Relaxed surfaces of Mg2SiO4 (P-3m1)

Miller indices refer to the conventional cell with roughly a = 6.0 Å, c = 4.8 Å. A slab's termination, or an adsorbate's site, needn't be the most stable one. Unless it was free, the lattice is the bulk crystal's, which may come from another functional.

A (11-21) slab (20 Mg, 40 O and 10 Si atoms), relaxed in r2SCAN with the first 25 atoms held:
70
Lattice="7.622 0 0 0.6803 7.5916 0 0 0 26.7358" pbc="T T F"
O 5.32 3.551 11.213
Mg 3.334 3.049 11.611
O 1.349 2.546 12.01
O 2.881 4.957 12.204
O 6.326 1.441 12.309
O 5.349 6.204 12.339
Si 5.77 2.953 12.688
Mg 0.68 0.622 12.872
Mg 4.491 0.622 12.872
Mg 1.02 4.418 12.872
Si 3.893 5.883 13.057
O 4.314 2.632 13.406
O 3.337 7.394 13.435
O 6.782 3.878 13.541
O 0.692 6.289 13.735
Mg 6.329 5.787 14.133
O 4.343 5.284 14.532
O 5.195 0.104 14.726
O 1.698 4.179 14.831
O 7.663 1.35 14.861
Si 1.142 5.691 15.21
Mg 3.675 3.36 15.394
Mg 7.486 3.36 15.394
Mg 4.015 7.156 15.394
Si 6.207 1.029 15.579
O 5.329 6.845 7.127
O 7.119 0.539 7.279
O 0.52 3.773 7.304
O 3.233 4.13 7.387
Mg 6.914 2.442 7.663
Si 5.685 0.118 7.929
Mg 3.767 6.11 7.856
Si 1.764 4.367 8.029
Mg 3.377 2.28 8.052
O 5.159 1.718 8.282
O 1.763 5.891 8.519
O 2.445 0.681 8.619
Mg 0.458 0.153 8.963
O 6.764 7.2 9.476
O 7.496 2.134 9.639
O 2.119 3.49 9.578
O 4.104 6.212 9.87
Si 2.844 0.141 10.129
Mg 5.732 1.523 10.357
Mg 2.116 5.569 10.507
Si 0.766 3.089 10.567
Mg 5.972 5.518 10.632
O 2.045 7.512 10.815
O 3.812 1.176 10.9
O 7.908 4.634 10.86
O 5.638 2.563 15.821
O 7.27 5.35 15.805
O 2.151 6.662 15.957
O 3.048 1.408 16.224
Mg 1.017 0.976 16.799
O 6.646 0.464 17.029
O 0.507 2.868 17.311
O 2.952 4.153 17.289
O 4.736 6.836 17.297
Si 3.508 0.76 17.734
Mg 6.581 5.826 17.756
Mg 2.744 6.1 17.85
Mg 6.221 2.471 17.919
Si 1.515 3.873 18.175
O 0.892 5.378 18.224
O 2.066 0.392 18.376
O 5.685 4.242 18.529
O 4.531 1.664 18.555
Mg 3.975 3.481 19.022
O 2.119 3.371 19.554

A (11-20) slab (16 Mg, 32 O and 8 Si atoms), relaxed in r2SCAN:
56
Lattice="4.7772 0 0 0 10.2868 0 0 0 26.1982" pbc="T T F"
O 1.051 6.742 6.609
Mg 2.303 8.186 6.792
O 3.71 4.412 7.543
Mg 1.901 5.057 7.793
O 0.871 8.959 7.903
Si 0.322 7.348 7.957
O 3.495 7.424 8.021
O 3.78 1.877 8.712
O 1.158 3.485 8.691
Si 4.313 3.471 8.702
Mg 4.739 0.177 9.021
O 1.048 6.509 9.137
Mg 2.583 7.418 9.895
Mg 2.317 2.584 10.05
O 3.728 4.015 10.168
O 3.801 9.116 10.234
O 1.158 0.847 10.42
O 3.803 6.817 11.44
O 1.367 8.316 11.431
Si 4.528 8.299 11.48
Mg 2.462 10.072 11.59
Si 0.414 1.54 11.732
O 3.584 1.469 11.72
O 1.132 3.014 11.786
Mg 4.672 4.754 11.763
O 3.789 9.018 12.775
O 1.129 0.713 12.983
Mg 2.47 7.441 12.984
Mg 2.47 2.297 13.215
O 1.129 5.856 13.215
O 3.789 3.874 13.423
O 1.132 8.157 14.412
Mg 4.672 9.897 14.435
O 3.584 6.612 14.478
Si 0.414 6.683 14.467
Mg 2.462 4.929 14.608
Si 4.528 3.156 14.718
O 3.803 1.673 14.759
O 1.367 3.172 14.767
O 1.158 5.99 15.778
O 3.801 3.973 15.965
O 3.728 9.158 16.03
Mg 2.317 7.727 16.148
Mg 2.583 2.275 16.303
O 1.048 1.366 17.061
Mg 4.739 5.321 17.177
O 3.78 7.021 17.487
O 1.158 8.629 17.507
Si 4.313 8.614 17.496
Si 0.322 2.204 18.241
O 3.495 2.281 18.177
O 0.871 3.816 18.295
Mg 1.901 10.2 18.405
O 3.71 9.556 18.655
Mg 2.303 3.042 19.407
O 1.051 1.599 19.589

A (11-21) slab (20 Mg, 40 O and 10 Si atoms), relaxed in r2SCAN with the first 25 atoms held:
70
Lattice="7.622 0 0 0.6803 7.5916 0 0 0 27.7268" pbc="T T F"
Si 3.893 5.883 11.526
O 4.314 2.632 11.875
O 3.337 7.394 11.904
O 6.782 3.878 12.01
O 0.692 6.289 12.204
Mg 6.329 5.787 12.602
O 4.343 5.284 13.001
O 5.195 0.104 13.195
O 7.663 1.35 13.33
O 1.698 4.179 13.3
Si 1.142 5.691 13.679
Mg 3.675 3.36 13.863
Mg 7.486 3.36 13.863
Mg 4.015 7.156 13.863
Si 6.207 1.029 14.048
O 5.651 2.541 14.426
O 7.308 5.369 14.397
O 2.154 6.616 14.532
O 3.006 1.436 14.726
Mg 1.02 0.933 15.124
O 6.657 0.431 15.523
O 0.567 2.842 15.717
O 4.692 6.917 15.822
O 3.035 4.088 15.852
Si 3.456 0.837 16.201
O 3.529 0.966 6.789
Mg 1.757 1.638 7.208
O 7.631 2.32 8.008
Si 3.451 0.061 8.113
O 4.623 6.1 8.127
O 2.318 3.497 8.179
O 2.49 7.5 8.367
Mg 2.604 5.527 8.608
Mg 5.938 1.741 8.83
Si 0.876 3.312 8.971
Mg 5.988 5.277 9.242
O 4.137 0.998 9.319
O 7.945 4.817 9.269
O 5.382 3.466 9.7
Mg 3.366 2.947 10.018
O 1.362 2.65 10.399
O 2.946 5.001 10.536
O 6.419 1.417 10.798
O 5.372 6.204 10.845
Si 5.798 2.894 11.232
Mg 4.529 0.598 11.361
Mg 1.091 4.443 11.386
Mg 0.656 0.593 11.666
Mg 2.805 6.091 16.438
Mg 6.372 2.209 16.535
Si 1.564 3.825 16.605
O 1.961 0.524 16.83
O 0.939 5.3 16.896
O 4.461 1.715 17.086
Mg 6.555 5.924 17.066
O 6.091 4.01 17.451
Mg 4.091 3.663 17.774
O 2.07 3.164 18.036
O 3.427 5.522 18.151
O 7.077 1.799 18.445
Mg 1.428 1.376 18.573
O 5.657 6.676 18.87
Si 6.55 3.336 18.963
Mg 4.871 1.075 19.069
O 2.938 0.457 19.406
Si 4.067 6.456 19.362
O 5.055 2.984 19.509
Mg 1.896 4.71 19.52
O 7.68 4.132 19.729
O 3.342 5.651 20.558

A (02-21) slab (20 Mg, 40 O and 10 Si atoms), relaxed in r2SCAN with the first 25 atoms held:
70
Lattice="5.9391 0 0 -2.9695 10.8509 0 0 0 25.7467" pbc="T T F"
Si 0 9.731 10.821
O 1.679 5.605 11.393
O 4.261 5.605 11.393
O 2.97 0.302 11.586
O 0 0.02 11.689
Mg 0 4.206 11.741
O 0 8.393 11.793
O 2.97 8.111 11.896
O 1.679 2.808 12.089
O 4.261 2.808 12.089
Si 2.97 9.533 12.661
Mg 1.485 0.884 12.873
Mg 4.454 0.884 12.873
Mg 2.97 6.31 12.873
Si 2.97 3.087 13.085
O -1.679 9.811 13.658
O 1.679 9.811 13.658
O 2.97 4.509 13.851
O 0 4.227 13.953
Mg 0 8.413 14.006
O 2.97 1.748 14.058
O 0 1.466 14.16
O -1.679 7.014 14.353
O 1.679 7.014 14.353
Si 0 2.888 14.926
O 2.97 2.507 7.189
O 0 10.552 7.307
O -1.341 5.265 7.433
O 1.341 5.265 7.433
Mg 2.97 6.219 7.56
Si 2.97 1.104 8.033
Mg 1.563 3.368 8.293
Mg 4.376 3.368 8.293
Si 0 5.544 8.307
Mg 0 8.966 8.314
O 1.636 1.403 9.054
O 4.303 1.403 9.054
O 0 7.014 9.055
O 0 4.181 9.284
O 2.97 6.661 9.46
O 2.97 3.932 9.614
Mg 0 0.097 9.711
O -1.297 9.463 9.814
O 1.297 9.463 9.814
Si 2.97 5.312 10.447
Mg 2.97 2.093 10.599
Mg -1.476 7.536 10.632
Mg 1.476 7.536 10.632
Mg 1.478 5.109 15.248
Mg 4.461 5.109 15.248
Mg 2.97 10.521 15.236
Si 2.97 7.266 15.379
O 1.303 3.143 15.902
O 4.636 3.143 15.902
Mg 2.97 1.642 16.116
O 2.97 8.714 16.079
O 2.97 5.909 16.242
O 0 8.433 16.288
O 0 5.582 16.617
O 1.332 0.392 16.659
O 4.607 0.392 16.659
Si 0 7.086 17.365
Mg 0 3.719 17.46
Mg -1.585 9.161 17.5
Mg 1.585 9.161 17.5
Si 0 0.68 17.701
O -1.311 7.376 18.229
O 1.311 7.376 18.229
O 0 2.1 18.392
O 2.97 10.144 18.532

A (10-10) slab (8 Mg, 16 O and 4 Si atoms), relaxed in r2SCAN with the first 10 atoms held:
28
Lattice="4.7772 0 0 0 5.9391 0 0 0 24.6068" pbc="T T F"
O 1.266 0 10.589
Si 4.428 0 10.589
O 3.711 1.291 11.334
O 3.711 4.648 11.334
Mg 2.389 0 12.303
Mg 0 2.97 12.303
O 1.066 1.291 13.273
O 1.066 4.648 13.273
Si 0.349 0 14.018
O 3.511 0 14.018
Mg 2.455 2.97 7.23
O 1.203 1.714 7.941
O 1.203 4.225 7.941
Si 0.469 2.97 8.721
O 3.633 2.97 8.692
O 3.685 0 9.144
Mg 2.415 1.44 9.682
Mg 2.415 4.499 9.682
O 1.125 2.97 10.229
O 3.656 2.97 14.351
Mg 2.338 1.556 14.947
Mg 2.338 4.383 14.947
O 1.111 0 15.492
O 1.189 2.97 15.784
Si 4.373 2.97 15.863
O 3.715 1.644 16.562
O 3.715 4.295 16.562
Mg 4.53 0 16.82

A (11-21) slab (40 Mg, 80 O and 20 Si atoms), relaxed in r2SCAN with the first 54 atoms held:
140
Lattice="7.622 0 0 -1.3606 15.1831 0 0 0 26.93" pbc="T T F"
O 4.669 0.074 11.108
O 3.988 7.666 11.108
O 0.794 3.921 11.213
O 0.113 11.512 11.213
O 3.332 2.61 11.407
O 2.651 10.201 11.407
Mg 2.654 4.543 11.806
Mg 1.974 12.134 11.806
O 1.976 6.476 12.204
O 1.296 14.067 12.204
O 4.515 5.165 12.398
O 3.834 12.756 12.398
O 1.32 1.42 12.504
O 5.976 2.818 12.533
O 0.64 9.011 12.504
O 5.296 10.409 12.533
Si 2.776 2.108 12.882
Si 2.095 9.7 12.882
Mg 0.34 3.174 13.067
Mg 0 6.969 13.067
Mg 3.811 6.969 13.067
Mg -0.34 10.765 13.067
Mg -0.68 14.561 13.067
Mg 3.131 14.561 13.067
Si 5.527 4.239 13.251
Si 4.846 11.831 13.251
O 2.326 3.53 13.6
O 6.982 4.928 13.63
O 1.645 11.121 13.6
O 6.302 12.519 13.63
O 3.788 1.183 13.735
O 3.107 8.774 13.735
O 5.646 7.463 13.929
O 4.965 15.055 13.929
Mg 5.648 1.805 14.328
Mg 4.968 9.396 14.328
O 4.971 3.738 14.726
O 4.29 11.329 14.726
O -0.113 2.427 14.92
O -0.794 10.018 14.92
O 3.634 6.273 15.026
O 2.953 13.865 15.026
O 1.349 0.08 15.055
O 0.668 7.672 15.055
Si 5.089 6.962 15.404
Si 4.409 14.554 15.404
Mg 3.334 0.436 15.589
Mg 2.994 4.232 15.589
Mg 6.805 4.232 15.589
Mg 2.654 8.027 15.589
Mg 2.314 11.823 15.589
Mg 6.125 11.823 15.589
Si 0.899 1.501 15.773
Si 0.219 9.093 15.773
O 6.851 3.066 7.33
O 6.04 10.553 7.258
O 2.157 14.271 7.385
O 0.628 0.646 7.466
O 3.73 4.959 7.474
O 0.144 8.395 7.472
O 3.195 7.711 7.727
Mg 2.091 9.326 7.741
O 2.997 11.092 7.749
Mg 2.548 0.876 7.918
Mg 5.72 4.413 8.018
Mg 4.75 11.696 7.965
Si 0.121 2.041 8.125
Si -0.621 9.675 8.129
Si 3.444 14.867 8.064
Mg 1.978 4.524 8.246
Si 3.898 6.413 8.184
Mg 1.548 12.267 8.309
O 4.567 1.199 8.446
O 1.662 2.666 8.534
O 4.678 13.986 8.507
O 5.44 6.399 8.666
O 0.697 10.484 8.724
O 0.334 5.287 8.913
O -0.254 12.974 8.92
Mg -0.3 7.251 9.017
Mg -1.076 14.757 9.127
O 6.389 9.069 9.619
O 7.225 1.552 9.654
O 3.043 5.803 9.778
O 2.19 0.282 9.861
O 1.43 7.953 9.943
O 5.902 4.089 10.043
O 5.267 11.676 9.995
O 2.35 13.179 10.036
Si -0.891 12.409 10.289
Si -0.265 4.82 10.359
Mg 1.435 2.03 10.517
Mg 0.657 9.667 10.519
Mg 5.355 2.058 10.582
Mg 5.081 6.017 10.635
Mg 4.315 13.429 10.55
Si 2.481 7.108 10.744
Mg 4.721 9.751 10.693
Si 1.838 14.578 10.74
O 6.228 13.827 11.033
O 6.969 6.229 11.106
O 5.317 0.838 16.03
O 4.625 8.403 16.054
O 1.679 9.828 16.07
O 2.338 2.227 16.171
O 6.088 6.043 16.272
O 5.349 13.67 16.361
O 1.005 4.701 16.502
O 0.382 12.328 16.541
Mg -0.19 14.228 16.939
Mg 0.41 6.714 16.984
O 0.376 0.997 17.252
O -0.276 8.627 17.258
O 6.542 3.502 17.545
O 5.924 11.093 17.538
O 1.644 14.981 17.465
Mg 6.175 1.593 17.637
O 2.256 7.426 17.56
Mg 5.035 9.275 17.893
Si 0.354 4.213 17.952
Si -0.327 11.834 18.011
Mg 1.613 9.323 18.067
O 3.682 5.136 18.155
Mg 5.616 5.657 18.195
Mg 2.049 1.544 18.317
Mg 4.925 13.57 18.426
O 4.777 7.407 18.648
O 3.348 10.056 18.601
O -0.781 13.274 18.649
O 5.503 0.207 18.697
O -0.087 5.601 18.65
Si 3.299 6.748 18.651
O 1.335 3.314 18.885
O 0.704 10.967 18.893
Si 2.577 14.912 18.863
O 2.978 13.319 19.143
Mg 2.487 11.523 19.357
Mg 2.498 4.612 19.689
O 3.112 0.768 19.76
O 2.603 6.451 20.065

A (20-21) slab (40 Mg, 80 O and 20 Si atoms), relaxed in r2SCAN:
140
Lattice="11.2499 0 0 -3.1354 11.4569 0 0 0 25.6422" pbc="T T F"
Mg 7.986 11.421 7.943
O 8.639 2.316 7.994
O 3.116 2.609 8.005
O 2.48 5.093 8.016
O 7.055 8.136 7.987
O 1.624 8.345 8.024
O 0.907 10.809 8.008
Si 3.683 4.08 8.096
Si 2.137 9.829 8.108
Mg 1.233 3.489 8.25
Mg -0.28 9.087 8.251
Mg 7.553 0.708 8.44
O 0.059 1.776 8.407
Mg 6.901 3.313 8.374
O 5.176 4.485 8.36
O 7.712 5.189 8.406
Mg 6.061 6.391 8.374
Mg 5.296 8.966 8.439
O -2.169 9.963 8.401
O 3.64 10.242 8.367
O 6.212 10.936 8.436
O 5.932 1.661 8.471
O -0.576 4.197 8.47
O 4.393 7.321 8.486
O -1.481 7.557 8.461
Si 9.968 2.775 8.747
Si 8.434 8.419 8.738
Mg 4.237 1.186 9.298
Mg 2.672 6.864 9.29
Si 7.798 5.212 10.017
Si 6.185 10.929 10.102
O 1.432 3.469 10.304
O -0.135 9.201 10.302
O 8.065 0.464 10.428
O 9.919 2.687 10.413
O 7.212 3.71 10.425
O 6.531 6.207 10.426
O 8.344 8.466 10.403
O 5.611 9.436 10.428
Mg -0.33 4.562 10.463
Mg -1.096 7.36 10.459
O 2.226 0.609 10.595
Mg 0.457 1.719 10.571
Mg 5.346 4.546 10.609
O 0.711 6.352 10.585
Mg -1.868 10.21 10.569
Mg 3.744 10.257 10.639
O 4.083 2.88 10.744
O 1.847 11.055 10.747
O 7.633 11.325 10.701
O 3.423 5.325 10.753
O 9.187 5.592 10.759
O 2.522 8.617 10.759
Si 2.787 3.843 11.096
Si 1.215 9.566 11.101
Mg 8.098 2.275 11.695
Mg 6.551 7.891 11.697
Si 2.182 0.597 12.238
Si 0.62 6.327 12.227
O 0.015 4.819 12.546
O -0.668 7.319 12.545
O 0.888 1.577 12.585
O 5.469 4.575 12.646
O -1.567 10.551 12.584
O 2.719 3.817 12.741
O 1.148 9.557 12.745
O 3.9 10.304 12.658
Mg 4.525 2.782 12.811
Mg 3.734 5.64 12.821
Mg 9.359 5.64 12.821
Mg 2.944 8.498 12.831
Mg 2.167 11.369 12.821
Mg 7.792 11.369 12.821
O 6.321 1.723 12.897
O 4.749 7.463 12.901
O 3.568 0.976 12.984
O 2 6.705 12.997
O 9.036 0.729 13.058
O 8.136 3.961 13.098
O 7.453 6.461 13.096
O 6.58 9.703 13.057
Si 6.848 4.953 13.415
Si 5.286 10.683 13.404
Mg 0.918 3.389 13.946
Mg -0.629 9.005 13.947
Si 6.254 1.714 14.541
Si 4.682 7.437 14.546
O 5.622 0.225 14.895
O 4.947 2.663 14.883
O 9.531 5.688 14.884
O 4.046 5.955 14.889
O 3.385 8.401 14.898
O 7.95 11.412 14.941
Mg 3.725 1.023 15.003
Mg 2.122 6.734 15.033
O 5.243 10.671 15.048
Mg 9.336 1.07 15.073
O 6.758 4.929 15.057
Mg 7.012 9.561 15.072
O 1.857 1.844 15.214
O 10.374 2.814 15.239
Mg 8.565 3.92 15.184
O 0.938 5.073 15.216
Mg 7.799 6.718 15.179
O 0.257 7.571 15.217
O 8.799 8.593 15.23
O -0.596 10.816 15.214
O 7.604 2.079 15.34
O 6.037 7.811 15.338
Si 1.283 0.351 15.54
Si -0.329 6.068 15.625
Mg 3.232 10.095 16.344
Mg 4.796 4.416 16.352
Si 10.285 2.861 16.904
Si 8.75 8.505 16.895
O 1.257 0.344 17.207
O 9.638 1.318 17.241
Mg 2.172 2.314 17.204
O 8.95 3.723 17.181
O 3.075 3.959 17.156
O -0.244 6.091 17.236
O 8.045 7.083 17.173
O 7.41 9.504 17.235
O 1.537 9.619 17.171
Mg -0.084 10.572 17.202
O 3.828 1.038 17.275
Mg 1.407 4.889 17.268
O 2.292 6.795 17.282
Mg 0.568 7.967 17.269
Mg 7.749 2.193 17.392
Mg 6.236 7.791 17.392
Si 5.331 1.451 17.535
Si 3.785 7.201 17.547
O 6.562 0.471 17.634
O 5.844 2.935 17.618
O 4.989 6.188 17.626
O 4.353 8.671 17.637
O -1.17 8.964 17.649
O 0.414 3.144 17.655
Mg 7.597 11.316 17.699

A (11-22) slab (48 Mg, 96 O and 24 Si atoms), relaxed in r2SCAN:
168
Lattice="10.2868 0 0 0 15.244 0 0 0 25.6866" pbc="T T F"
O 1.749 10.578 7.142
O 7.548 10.979 7.063
O 8.715 14.816 7.163
O 0.099 2.127 7.251
O 3.204 14.048 7.255
Mg 2.547 12.279 7.357
Mg 8.247 12.933 7.467
Si 9.5 0.784 7.826
Si 8.598 10.51 8.123
Mg 4.913 14 8.098
O 5.845 7.953 8.198
O 5.654 0.53 8.262
O 4.248 4.244 8.345
Mg 5.238 6.122 8.329
O 0.935 8.183 8.257
Si 1.692 9.626 8.398
O 9.541 11.758 8.399
O 0.676 0.3 8.549
Si 1.245 1.95 8.455
Mg 4.873 2.269 8.52
O 4.191 11.718 8.521
O 2.827 1.705 8.646
Mg 5.022 9.712 8.588
Mg 2.469 14.715 8.925
O 6.944 5.437 8.982
O 3.166 9.104 9.025
O 8.561 9.199 9.027
O 6.886 13.108 8.985
O 8.643 1.276 9.119
Mg 7.486 7.385 9.057
Mg 7.209 15.13 9.112
O 1.787 5.183 9.216
Mg 2.357 7.166 9.177
O 1.921 12.783 9.346
Si 3.32 4.763 9.586
O 0.98 10.207 9.827
Si 3.45 12.402 9.816
O 0.767 2.574 9.885
O 4.011 6.246 9.906
O 6.19 2.958 10.001
Mg 10.261 8.442 10.004
O 4.148 13.878 10.048
O 6.178 10.598 10.054
Si 6.93 4.429 10.22
Mg 0.05 4.74 10.245
O 9.268 6.636 10.226
Mg 0.124 12.24 10.198
Si 6.875 12.097 10.286
Mg 10.28 0.648 10.399
O 9.337 14.114 10.468
O 8.427 3.971 10.784
Mg 2.495 1.962 10.912
Mg 7.802 1.988 10.89
O 3.399 3.758 10.886
Mg 2.535 9.578 10.95
O 8.337 11.576 10.887
O 1.778 0.064 10.987
O 1.651 7.728 10.97
Mg 7.721 9.625 11.021
O 7.051 7.659 11.08
O 3.446 11.415 11.105
O 7.032 15.227 11.1
O 6.156 4.973 11.598
Si 8.545 7.179 11.603
O 6.121 12.607 11.662
Si 8.483 14.722 11.711
Mg 5.162 3.141 11.825
Mg 5.112 14.572 11.842
Mg 5.118 6.944 11.874
O 9.296 8.632 11.862
Mg 5.162 10.756 11.895
O 9.231 0.95 11.995
O 0.945 5.293 11.974
O 4.143 1.305 12.061
O 4.182 8.901 12.086
O 1.006 12.857 12.064
Si 1.701 6.748 12.232
Si 1.763 14.316 12.267
O 6.923 2.456 12.684
O 3.205 6.285 12.724
Mg 2.562 4.306 12.768
Mg 7.729 4.292 12.803
O 6.856 10.049 12.829
O 3.255 13.877 12.822
O 1.888 2.32 12.864
O 8.575 6.149 12.857
Mg 2.581 11.891 12.919
Mg 7.701 11.905 12.883
O 1.939 9.912 12.962
O 8.507 13.741 13.002
Si 3.381 1.881 13.419
Si 3.443 9.45 13.455
O 4.137 3.34 13.622
O 0.962 7.297 13.601
O 1 14.892 13.625
O 6.2 0.003 13.692
O 4.199 10.904 13.713
Mg 0.032 1.625 13.844
Mg 10.268 5.441 13.791
O 6.134 7.565 13.824
Mg 0.026 9.253 13.813
Mg 10.268 13.056 13.861
Si 6.947 1.476 13.975
O 9.309 3.59 14.025
Si 6.885 9.018 14.084
O 9.274 11.224 14.089
O 8.398 0.97 14.587
O 1.697 4.782 14.581
O 8.379 8.538 14.606
O 3.365 0.889 14.699
Mg 2.608 6.619 14.737
Mg 7.709 6.572 14.666
O 3.493 8.469 14.716
O 7.093 4.622 14.8
O 1.744 12.439 14.801
Mg 2.648 14.235 14.775
Mg 7.628 14.209 14.796
O 7.003 12.226 14.902
O 6.093 2.083 15.219
Mg 5.15 0.305 15.287
Si 8.555 4.101 15.401
Mg 5.094 11.457 15.441
Mg 5.019 3.958 15.488
O 6.162 9.562 15.46
Si 8.501 11.768 15.466
O 0.995 2.319 15.639
O 9.252 5.599 15.633
Mg 5.169 7.755 15.682
O 9.24 13.239 15.685
O 1.132 9.951 15.781
O 4.377 13.623 15.802
Si 1.693 3.795 15.871
O 4.164 5.99 15.859
Si 1.824 11.435 16.101
O 3.222 3.414 16.341
Mg 2.786 9.031 16.51
O 3.356 11.014 16.471
Mg 8.221 1.067 16.575
Mg 7.944 8.812 16.63
O 6.787 14.921 16.567
O 8.544 3.089 16.702
O 6.87 6.998 16.66
O 1.977 7.093 16.661
O 8.487 10.76 16.705
Mg 2.674 1.483 16.761
O 2.316 14.492 17.041
O 4.467 0.653 17.138
Mg 0.121 6.485 17.099
O 0.953 4.479 17.165
Mg 0.27 13.928 17.166
Si 3.898 14.248 17.231
O 5.889 4.439 17.287
Si 3.451 6.571 17.289
O 0.895 11.953 17.341
O 9.777 0.423 17.425
O 4.208 8.015 17.429
Mg 10.193 10.075 17.358
O 9.585 8.244 17.489
Mg 0.23 2.197 17.589
Si 6.832 5.687 17.563
Si 5.93 0.169 17.86
Mg 7.183 3.264 18.22
Mg 2.596 3.918 18.329
O 1.939 2.15 18.431
O 5.044 14.071 18.436
O 6.716 1.381 18.524
O 3.394 5.62 18.544
O 7.882 5.218 18.623

A (21-30) slab (48 Mg, 96 O and 24 Si atoms), relaxed in r2SCAN with the first 60 atoms held:
168
Lattice="9.5544 0 0 0 15.7134 0 0 0 25.9841" pbc="T T F"
Mg 2.389 3.928 11.048
Mg 7.166 3.928 11.048
Mg 2.389 11.785 11.048
Mg 7.166 11.785 11.048
O 1.266 10.101 11.372
Si 4.428 10.101 11.372
O 6.043 10.101 11.372
Si 9.206 10.101 11.372
O 1.066 2.391 11.541
O 5.844 2.391 11.541
O 3.711 8.638 11.654
O 8.488 8.638 11.654
O 3.711 0.488 11.908
O 8.488 0.488 11.908
Mg 0 6.734 12.02
Mg 4.777 6.734 12.02
Mg 2.389 14.591 12.02
Mg 7.166 14.591 12.02
O 1.066 12.981 12.133
O 5.844 12.981 12.133
O 1.066 4.831 12.386
O 5.844 4.831 12.386
O 3.711 11.077 12.499
O 8.488 11.077 12.499
Si 0.349 3.367 12.668
O 3.511 3.367 12.668
Si 5.126 3.367 12.668
O 8.288 3.367 12.668
Mg 2.389 1.684 12.992
Mg 7.166 1.684 12.992
Mg 2.389 9.54 12.992
Mg 7.166 9.54 12.992
O 1.266 0 13.316
Si 4.428 0 13.316
O 6.043 0 13.316
Si 9.206 0 13.316
O 1.066 8.003 13.485
O 5.844 8.003 13.485
O 3.711 14.25 13.598
O 8.488 14.25 13.598
O 3.711 6.1 13.852
O 8.488 6.1 13.852
Mg 2.389 4.49 13.964
Mg 7.166 4.49 13.964
Mg 0 12.346 13.964
Mg 4.777 12.346 13.964
O 1.066 2.879 14.077
O 5.844 2.879 14.077
O 1.066 10.443 14.33
O 5.844 10.443 14.33
O 3.711 0.976 14.443
O 8.488 0.976 14.443
Si 0.349 8.979 14.612
O 3.511 8.979 14.612
Si 5.126 8.979 14.612
O 8.288 8.979 14.612
Mg 2.389 7.295 14.936
Mg 7.166 7.295 14.936
Mg 2.389 15.152 14.936
Mg 7.166 15.152 14.936
O 5.913 14.32 6.955
Mg 2.331 8.26 7.179
O 8.68 12.141 7.256
O 1.208 13.851 7.27
Si 4.507 13.898 7.399
O 3.932 12.406 7.508
Si 9.208 13.59 7.467
O 5.697 6.785 7.57
O 1.111 6.865 7.567
O 3.508 4.599 7.978
O 8.345 4.571 7.981
O 8.52 14.88 8.008
O 3.459 14.882 8.073
Mg 1.541 15.568 8.216
Mg 2.256 3.057 8.343
O 1.039 9.288 8.315
Mg 7.091 2.969 8.351
O 1.109 1.591 8.541
O 5.759 9.346 8.49
Mg 9.513 10.93 8.488
Mg 6.7 15.326 8.491
O 6.118 1.391 8.621
Si 5.174 7.816 8.642
O 3.504 7.899 8.624
Mg 4.997 11.072 8.578
Mg 7.127 6.055 8.69
Si 0.323 7.752 8.697
O 8.305 7.772 8.731
Mg 2.487 13.198 8.719
Mg 2.377 6.012 8.945
Si 4.368 4.332 9.335
O 5.98 4.335 9.335
O 1.189 4.395 9.397
Si 9.123 4.357 9.387
O 0.982 12.335 9.62
O 5.822 12.447 9.62
O 3.692 2.868 9.798
O 8.462 2.901 9.864
Mg 7.162 8.833 9.998
O 8.428 10.522 9.99
O 3.647 10.571 9.976
O 1.1 7.356 10.107
O 5.789 7.355 10.125
Mg 2.421 8.865 10.083
Mg 4.925 1.245 10.198
Mg 0.071 1.306 10.229
O 1.067 14.864 10.245
O 3.686 5.387 10.44
O 5.771 14.95 10.373
O 8.464 5.414 10.47
O 3.507 13.402 10.601
Si 0.328 13.46 10.715
Si 5.149 13.466 10.689
O 8.301 13.444 10.762
O 1.254 5.637 15.222
Si 4.405 5.614 15.295
Si 9.227 5.621 15.27
O 6.047 5.678 15.383
O 1.091 13.667 15.514
O 5.869 13.693 15.544
O 3.783 4.13 15.612
O 8.487 4.216 15.739
Mg 4.629 2.122 15.786
Mg 9.483 2.061 15.755
Mg 7.133 10.215 15.902
O 3.766 11.725 15.859
O 8.454 11.725 15.877
O 5.908 8.51 16.009
O 1.126 8.558 15.994
Mg 2.392 10.247 15.986
O 1.092 0.466 16.12
O 5.863 0.499 16.186
O 3.732 6.634 16.364
O 8.573 6.745 16.365
Si 0.431 14.724 16.597
O 3.575 14.746 16.649
Si 5.187 14.749 16.649
O 8.365 14.686 16.587
Mg 7.177 13.068 17.039
Mg 7.067 5.883 17.266
O 1.25 11.308 17.254
Si 4.381 11.264 17.343
Si 9.231 11.328 17.287
Mg 2.428 13.026 17.295
O 8.446 1.776 17.443
O 3.436 1.976 17.363
Mg 4.557 8.008 17.407
O 6.05 11.181 17.36
Mg 2.854 3.754 17.493
Mg 0.041 8.151 17.496
O 3.795 9.735 17.494
Mg 7.299 0.31 17.641
Mg 2.463 0.398 17.633
O 8.515 9.793 17.67
Mg 8.014 3.512 17.768
O 6.095 4.199 17.911
O 1.034 4.201 17.976
O 1.209 14.51 18.003
O 6.046 14.481 18.006
O 8.444 12.216 18.417
O 3.858 12.295 18.414
Si 0.347 5.491 18.518
O 5.623 6.674 18.476
Si 5.048 5.183 18.585
O 8.346 5.229 18.714
O 0.874 6.94 18.728
Mg 7.223 10.821 18.805
O 3.642 4.76 19.029
